Relaxed crystal structures

Li3Ag3In2 (R3m), relaxed in r2SCAN:
{"group": "R3m", "cell": {"a": 4.633, "c": 22.682}, "sites": [["Li", "3a", 0, 0, 0], ["Li", "3a", 0, 0, 0.1267], ["Li", "3a", 0, 0, 0.5042], ["Ag", "3a", 0, 0, 0.251], ["Ag", "3a", 0, 0, 0.628], ["Ag", "3a", 0, 0, 0.753], ["In", "3a", 0, 0, 0.3774], ["In", "3a", 0, 0, 0.8766]]}

LiAg6In (Fm-3m), relaxed in r2SCAN:
{"group": "Fm-3m", "cell": {"a": 8.244}, "sites": [["In", "4a", 0, 0, 0], ["Li", "4b", 0.5, 0.5, 0.5], ["Ag", "24d", 0, 0.25, 0.25]]}

LiAg6In (Fm-3m), relaxed in PBEsol:
{"group": "Fm-3m", "cell": {"a": 8.152}, "sites": [["In", "4a", 0, 0, 0], ["Li", "4b", 0.5, 0.5, 0.5], ["Ag", "24d", 0, 0.25, 0.25]]}

Li3Ag4In (Im-3m), relaxed in r2SCAN:
{"group": "Im-3m", "cell": {"a": 6.464}, "sites": [["In", "2a", 0, 0, 0], ["Li", "6b", 0, 0.5, 0.5], ["Ag", "8c", 0.25, 0.25, 0.25]]}

MgAg6In (Fm-3m), relaxed in r2SCAN:
{"group": "Fm-3m", "cell": {"a": 8.306}, "sites": [["In", "4a", 0, 0, 0], ["Mg", "4b", 0.5, 0.5, 0.5], ["Ag", "24d", 0, 0.25, 0.25]]}

Li2Ag5In (I4/mmm), relaxed in r2SCAN:
{"group": "I4/mmm", "cell": {"a": 5.81, "c": 8.112}, "sites": [["In", "2a", 0, 0, 0], ["Ag", "2b", 0, 0, 0.5], ["Li", "4c", 0, 0.5, 0], ["Ag", "8f", 0.25, 0.25, 0.25]]}

LaAg4In (F-43m), relaxed in PBE:
{"group": "F-43m", "cell": {"a": 8.049}, "sites": [["La", "4a", 0, 0, 0], ["In", "4c", 0.25, 0.25, 0.25], ["Ag", "16e", 0.6246, 0.6246, 0.6246]]}

YAg4In (F-43m), relaxed in r2SCAN:
{"group": "F-43m", "cell": {"a": 7.831}, "sites": [["Y", "4a", 0, 0, 0], ["In", "4c", 0.25, 0.25, 0.25], ["Ag", "16e", 0.625, 0.625, 0.625]]}

LuAg4In (F-43m), relaxed in r2SCAN:
{"group": "F-43m", "cell": {"a": 7.779}, "sites": [["Lu", "4a", 0, 0, 0], ["In", "4c", 0.25, 0.25, 0.25], ["Ag", "16e", 0.6252, 0.6252, 0.6252]]}

Li2Ag5In (P4/mmm), relaxed in r2SCAN:
{"group": "P4/mmm", "cell": {"a": 4.127, "c": 8.05}, "sites": [["Li", "1a", 0, 0, 0], ["Li", "1b", 0, 0, 0.5], ["In", "1c", 0.5, 0.5, 0], ["Ag", "1d", 0.5, 0.5, 0.5], ["Ag", "4i", 0, 0.5, 0.2547]]}
